Relaxed structures from a DFT study of gaseous 1,4-C6H4F2; name: 1,4-difluorobenzene

They can include metastable forms and fragments. An ion may have rearranged or come apart. Learned potentials proposed many of the starting structures.

The neutral form of the molecule with SMILES Fc1ccc(F)cc1 (6 C, 2 F and 4 H atoms, singlet), relaxed in ωB97X-D3(BJ):
12
pbc="F F F"
F 2.404 1.251 -0.067
C 1.208 0.629 -0.034
C 0.06 1.393 0.07
C -1.172 0.752 0.105
C -1.208 -0.629 0.033
F -2.404 -1.251 0.067
C -0.06 -1.393 -0.071
C 1.172 -0.752 -0.104
H 0.136 2.472 0.123
H -2.096 1.311 0.187
H -0.136 -2.472 -0.126
H 2.096 -1.311 -0.183

The cation of the molecule with SMILES Fc1ccc(F)cc1 (6 C, 2 F and 4 H atoms, charge +1, doublet), relaxed in ωB97X-D3(BJ):
12
pbc="F F F"
F -0.091 -2.638 0.192
C -0.046 -1.346 0.099
C -1.276 -0.634 0.054
C -1.229 0.721 -0.045
C 0.046 1.346 -0.098
F 0.091 2.638 -0.193
C 1.276 0.634 -0.054
C 1.229 -0.721 0.045
H -2.206 -1.187 0.099
H -2.119 1.338 -0.084
H 2.206 1.187 -0.101
H 2.119 -1.337 0.085

The neutral form of the molecule with SMILES Fc1cc[c]cc1 (6 C, 1 F and 4 H atoms, doublet), relaxed in ωB97X-D3(BJ):
11
pbc="F F F"
F 2.213 -1.06 0.06
C 0.996 -0.477 0.025
C 0.927 0.905 -0.013
C -0.33 1.511 -0.044
C -1.421 0.681 -0.035
C -1.385 -0.69 0
C -0.125 -1.289 0.032
H 1.84 1.489 -0.018
H -0.422 2.591 -0.073
H -2.285 -1.295 0.005
H -0.008 -2.367 0.062

The cation of the molecule with SMILES Fc1cc[c]cc1 (6 C, 1 F and 4 H atoms, charge +1, singlet), relaxed in ωB97X-D3(BJ):
11
pbc="F F F"
F 2.194 -1.039 0.058
C 1.002 -0.475 0.026
C 0.926 0.916 -0.015
C -0.333 1.565 -0.049
C -1.209 0.573 -0.03
C -1.423 -0.733 0.005
C -0.123 -1.296 0.034
H 1.82 1.53 -0.023
H -0.477 2.637 -0.08
H -2.345 -1.3 0.01
H -0.032 -2.377 0.064

The anion of the molecule with SMILES Fc1cc[c]cc1 (6 C, 1 F and 4 H atoms, charge -1, singlet), relaxed in ωB97X-D3(BJ):
11
pbc="F F F"
F 2.187 -1.088 0.558
C 0.981 -0.489 0.252
C 0.813 0.858 0.498
C -0.42 1.439 0.174
C -1.522 0.758 -0.389
C -1.243 -0.611 -0.599
C -0.032 -1.248 -0.296
H 1.63 1.432 0.932
H -0.507 2.51 0.381
H -2.017 -1.251 -1.034
H 0.13 -2.309 -0.478

The neutral form of the molecule with SMILES Fc1[c]cc(F)cc1 (6 C, 2 F and 3 H atoms, doublet), relaxed in ωB97X-D3(BJ):
11
pbc="F F F"
F 2.487 -1.382 0.208
C 1.277 -0.807 0.113
C 0.124 -1.547 0.12
C -1.141 -1.033 0.028
C -1.218 0.352 -0.078
F -2.432 0.926 -0.172
C -0.091 1.156 -0.089
C 1.168 0.572 0.007
H -2.038 -1.641 0.035
H -0.204 2.229 -0.172
H 2.068 1.176 0

The cation of the molecule with SMILES Fc1[c]cc(F)cc1 (6 C, 2 F and 3 H atoms, charge +1, triplet), relaxed in ωB97X-D3(BJ):
11
pbc="F F F"
F 2.613 -0.97 -0.062
C 1.383 -0.587 -0.033
C 0.34 -1.542 -0.014
C -0.97 -1.25 0.016
C -1.253 0.14 0.028
F -2.489 0.524 0.057
C -0.242 1.155 0.011
C 1.071 0.797 -0.02
H -1.772 -1.981 0.03
H -0.559 2.191 0.023
H 1.877 1.523 -0.035

The anion of the molecule with SMILES Fc1[c]cc(F)cc1 (6 C, 2 F and 3 H atoms, charge -1, singlet), relaxed in ωB97X-D3(BJ):
11
pbc="F F F"
F 2.501 -1.327 0.2
C 1.203 -0.814 0.111
C 0.139 -1.697 0.137
C -1.096 -1.028 0.034
C -1.195 0.351 -0.075
F -2.443 0.936 -0.168
C -0.092 1.182 -0.094
C 1.157 0.567 0.002
H -2.037 -1.583 0.037
H -0.206 2.257 -0.179
H 2.07 1.157 -0.006
